Relaxed structures: F-43m ZnS(110) on Fm-3m MgO(100)

4 cells of ZnS(110) on 9 of MgO(100), with [1-11] along [011]; the film is strained by +1.2% and −4.6% in the plane and +1.2% along its normal. The learned potential PET-MAD placed the film on the substrate, for up to three pairs of terminations. DFT then relaxed up to 6 Å on each side of the interface, with the rest of the substrate held and the rest of the film rigid, and the same atoms of each slab alone.

The interface (81 Mg, 81 O, 40 S and 40 Zn atoms), relaxed in r2SCAN+rVV10:
242
Lattice="-8.8772 0 0 -2.9591 -8.8772 0 0 0 50.4" pbc="T T F"
O -10.359 -7.398 6.603
O -7.4 -7.398 6.603
O -4.441 -7.398 6.603
Mg -8.88 -5.918 6.618
Mg -5.921 -5.918 6.618
Mg -2.962 -5.918 6.618
O -7.4 -4.439 6.603
O -4.441 -4.439 6.603
O -1.482 -4.439 6.603
Mg -8.88 -2.959 6.618
Mg -5.921 -2.959 6.618
Mg -2.962 -2.959 6.618
O -7.4 -1.48 6.603
O -4.441 -1.48 6.603
O -1.482 -1.48 6.603
Mg -5.921 0 6.618
Mg -2.962 0 6.618
Mg -0.003 0 6.618
Mg -10.359 -7.398 8.707
Mg -7.4 -7.398 8.707
Mg -4.441 -7.398 8.707
O -8.88 -5.919 8.726
O -5.921 -5.919 8.726
O -2.962 -5.919 8.726
Mg -7.4 -4.439 8.707
Mg -4.441 -4.439 8.707
Mg -1.482 -4.439 8.707
O -8.88 -2.96 8.726
O -5.921 -2.96 8.726
O -2.962 -2.96 8.726
Mg -7.4 -1.48 8.707
Mg -4.441 -1.48 8.707
Mg -1.482 -1.48 8.707
O -5.921 -0.001 8.726
O -2.962 -0.001 8.726
O -0.003 -0.001 8.726
O -10.358 -7.398 10.819
O -7.4 -7.398 10.819
O -4.44 -7.398 10.819
Mg -8.879 -5.918 10.801
Mg -5.92 -5.918 10.801
Mg -2.961 -5.918 10.801
O -7.4 -4.439 10.819
O -4.44 -4.439 10.819
O -1.481 -4.439 10.819
Mg -8.879 -2.959 10.801
Mg -5.92 -2.959 10.801
Mg -2.961 -2.959 10.801
O -7.4 -1.48 10.819
O -4.44 -1.48 10.819
O -1.481 -1.48 10.819
Mg -5.92 0 10.801
Mg -2.961 0 10.801
Mg -0.002 0 10.801
Mg -10.357 -7.398 12.901
Mg -7.398 -7.398 12.901
Mg -4.439 -7.398 12.901
O -8.877 -5.918 12.901
O -5.918 -5.918 12.901
O -2.959 -5.918 12.901
Mg -7.398 -4.439 12.901
Mg -4.439 -4.439 12.901
Mg -1.48 -4.439 12.901
O -8.877 -2.959 12.901
O -5.918 -2.959 12.901
O -2.959 -2.959 12.901
Mg -7.398 -1.48 12.901
Mg -4.439 -1.48 12.901
Mg -1.48 -1.48 12.901
O -5.918 0 12.901
O -2.959 0 12.901
O 0 0 12.901
O -10.357 -7.398 14.994
O -7.398 -7.398 14.994
O -4.439 -7.398 14.994
Mg -8.877 -5.918 14.994
Mg -5.918 -5.918 14.994
Mg -2.959 -5.918 14.994
O -7.398 -4.439 14.994
O -4.439 -4.439 14.994
O -1.48 -4.439 14.994
Mg -8.877 -2.959 14.994
Mg -5.918 -2.959 14.994
Mg -2.959 -2.959 14.994
O -7.398 -1.48 14.994
O -4.439 -1.48 14.994
O -1.48 -1.48 14.994
Mg -5.918 0 14.994
Mg -2.959 0 14.994
Mg 0 0 14.994
Mg -10.357 -7.398 17.086
Mg -7.398 -7.398 17.086
Mg -4.439 -7.398 17.086
O -8.877 -5.918 17.086
O -5.918 -5.918 17.086
O -2.959 -5.918 17.086
Mg -7.398 -4.439 17.086
Mg -4.439 -4.439 17.086
Mg -1.48 -4.439 17.086
O -8.877 -2.959 17.086
O -5.918 -2.959 17.086
O -2.959 -2.959 17.086
Mg -7.398 -1.48 17.086
Mg -4.439 -1.48 17.086
Mg -1.48 -1.48 17.086
O -5.918 0 17.086
O -2.959 0 17.086
O 0 0 17.086
O -10.354 -7.398 19.189
O -7.395 -7.398 19.188
O -4.435 -7.397 19.188
Mg -8.875 -5.918 19.183
Mg -5.916 -5.918 19.186
Mg -2.955 -5.918 19.185
O -10.354 -4.438 19.188
O -7.394 -4.439 19.189
O -4.435 -4.439 19.188
Mg -8.874 -2.959 19.186
Mg -5.915 -2.959 19.183
Mg -2.956 -2.959 19.185
O -7.396 -1.48 19.187
O -4.435 -1.479 19.188
O -1.476 -1.48 19.188
Mg -8.874 0 19.184
Mg -5.916 -0.001 19.186
Mg -2.955 0.001 19.184
O -11.832 -8.874 21.284
O -5.909 -8.876 21.284
Mg -10.351 -7.399 21.291
Mg -7.394 -7.402 21.286
Mg -4.429 -7.392 21.288
O -8.873 -5.917 21.279
O -5.913 -5.92 21.289
O -2.951 -5.919 21.29
Mg -10.35 -4.436 21.289
Mg -7.393 -4.437 21.289
Mg -4.433 -4.442 21.287
O -8.872 -2.961 21.292
O -5.911 -2.957 21.279
O -2.954 -2.957 21.286
Mg -7.394 -1.481 21.288
Mg -4.432 -1.474 21.287
Mg -1.472 -1.482 21.29
O -5.914 -0.003 21.291
Mg -8.864 -5.926 23.338
Mg -5.908 -2.958 23.336
Mg -5.908 -8.866 23.356
O -10.352 -7.395 23.434
O -7.4 -7.4 23.377
O -4.413 -7.399 23.428
Mg -5.914 -5.922 23.39
Mg -2.952 -5.904 23.392
O -10.339 -4.443 23.405
O -7.383 -4.443 23.437
O -4.445 -4.428 23.389
Mg -8.874 -2.953 23.414
Mg -2.948 -2.964 23.369
O -7.391 -1.488 23.386
O -4.415 -1.482 23.438
O -1.482 -1.467 23.414
Mg -8.863 -0.009 23.352
Mg -5.917 -0.002 23.413
S -6.01 -7.447 26.3
S -3.031 -5.25 26.294
S -8.953 -3.026 26.292
S -6.012 -0.786 26.295
Zn -3.841 -7.275 26.757
Zn -9.751 -5.046 26.795
Zn -6.797 -2.818 26.801
Zn -3.844 -0.609 26.768
Zn -9.573 -8.661 28.269
S -2.989 -8.657 28.346
Zn -6.611 -6.461 28.279
Zn -3.658 -4.237 28.261
S -2.992 -2.005 28.34
Zn -0.701 -1.998 28.254
S -8.902 -6.439 28.365
S -5.947 -4.225 28.356
S -5.947 -7.536 30.248
S -2.992 -5.31 30.239
S -8.912 -3.084 30.231
S -5.95 -0.872 30.239
Zn -3.652 -7.533 30.268
Zn -9.574 -5.306 30.276
Zn -6.615 -3.092 30.273
Zn -3.654 -0.88 30.266
Zn -9.574 -8.656 32.173
S -2.984 -8.656 32.173
S -8.902 -6.436 32.173
Zn -6.615 -6.436 32.173
S -5.943 -4.217 32.173
Zn -3.656 -4.217 32.173
S -2.984 -1.998 32.173
Zn -0.697 -1.998 32.173
S -5.943 -7.546 34.095
Zn -3.656 -7.546 34.095
Zn -9.574 -5.327 34.095
S -2.984 -5.327 34.095
S -8.902 -3.107 34.095
Zn -6.615 -3.108 34.095
S -5.943 -0.888 34.095
Zn -3.656 -0.888 34.095
Zn -9.574 -8.656 36.017
S -2.984 -8.656 36.017
S -8.902 -6.436 36.017
Zn -6.615 -6.436 36.017
S -5.943 -4.217 36.017
Zn -3.656 -4.217 36.017
S -2.984 -1.998 36.017
Zn -0.697 -1.998 36.017
S -5.943 -7.546 37.939
Zn -3.656 -7.546 37.939
Zn -9.574 -5.327 37.939
S -2.984 -5.327 37.939
S -8.902 -3.107 37.939
Zn -6.615 -3.108 37.939
S -5.943 -0.888 37.939
Zn -3.656 -0.888 37.939
Zn -9.576 -8.644 39.83
Zn -6.617 -6.425 39.83
Zn -3.658 -4.206 39.83
Zn -0.699 -1.986 39.83
S -2.994 -8.64 39.881
S -8.912 -6.421 39.881
S -5.953 -4.202 39.881
S -2.994 -1.982 39.881
S -5.947 -7.555 41.749
S -2.988 -5.335 41.749
S -8.906 -3.116 41.749
S -5.947 -0.897 41.749
Zn -3.657 -7.565 41.869
Zn -9.575 -5.346 41.869
Zn -6.616 -3.127 41.869
Zn -3.657 -0.907 41.869
Zn -9.774 -8.332 43.255
Zn -6.815 -6.113 43.255
Zn -3.856 -3.893 43.255
Zn -0.897 -1.674 43.255
S -3.031 -8.568 43.845
S -8.949 -6.348 43.845
S -5.99 -4.129 43.845
S -3.031 -1.91 43.845

The strained slab of F-43m ZnS(110) alone (40 S and 40 Zn atoms), relaxed in r2SCAN+rVV10:
80
Lattice="-8.8772 0 0 -2.9591 -8.8772 0 0 0 30.72" pbc="T T F"
S -5.936 -7.46 6.568
S -2.977 -5.242 6.569
S -8.895 -3.023 6.569
S -5.935 -0.803 6.569
Zn -3.802 -7.224 7.16
Zn -9.721 -5.005 7.16
Zn -6.761 -2.786 7.16
Zn -3.802 -0.566 7.16
Zn -9.52 -8.679 8.546
Zn -6.561 -6.46 8.546
Zn -3.601 -4.24 8.547
Zn -9.519 -2.021 8.547
S -2.932 -8.667 8.668
S -8.851 -6.448 8.668
S -5.891 -4.229 8.668
S -2.932 -2.009 8.668
S -5.898 -7.534 10.537
S -2.939 -5.315 10.537
S -8.857 -3.096 10.537
S -5.897 -0.876 10.536
Zn -3.603 -7.538 10.586
Zn -9.521 -5.319 10.586
Zn -6.562 -3.099 10.586
Zn -3.603 -0.88 10.586
Zn -9.517 -8.663 12.479
S -2.927 -8.663 12.479
S -8.845 -6.444 12.479
Zn -6.558 -6.444 12.479
S -5.886 -4.224 12.479
Zn -3.599 -4.224 12.479
Zn -9.517 -2.005 12.479
S -2.927 -2.005 12.479
S -5.886 -7.553 14.401
Zn -3.599 -7.553 14.401
Zn -9.517 -5.334 14.401
S -2.927 -5.334 14.401
S -8.845 -3.115 14.401
Zn -6.558 -3.115 14.401
S -5.886 -0.895 14.401
Zn -3.599 -0.895 14.401
Zn -9.517 -8.663 16.323
S -2.927 -8.663 16.323
S -8.845 -6.444 16.323
Zn -6.558 -6.444 16.323
S -5.886 -4.224 16.323
Zn -3.599 -4.224 16.323
Zn -9.517 -2.005 16.323
S -2.927 -2.005 16.323
S -5.886 -7.553 18.245
Zn -3.599 -7.553 18.245
Zn -9.517 -5.334 18.245
S -2.927 -5.334 18.245
S -8.845 -3.115 18.245
Zn -6.558 -3.115 18.245
S -5.886 -0.895 18.245
Zn -3.599 -0.895 18.245
Zn -9.519 -8.652 20.136
Zn -6.56 -6.432 20.136
Zn -3.601 -4.213 20.136
Zn -9.519 -1.994 20.136
S -2.937 -8.647 20.187
S -8.855 -6.428 20.187
S -5.896 -4.209 20.187
S -2.937 -1.989 20.187
S -5.89 -7.562 22.055
S -2.931 -5.342 22.055
S -8.849 -3.123 22.055
S -5.89 -0.904 22.055
Zn -3.6 -7.572 22.175
Zn -9.518 -5.353 22.175
Zn -6.559 -3.134 22.175
Zn -3.6 -0.915 22.175
Zn -9.717 -8.339 23.561
Zn -6.758 -6.12 23.561
Zn -3.799 -3.9 23.561
Zn -0.84 -1.681 23.561
S -2.974 -8.575 24.152
S -8.892 -6.355 24.152
S -5.933 -4.136 24.152
S -2.974 -1.917 24.152
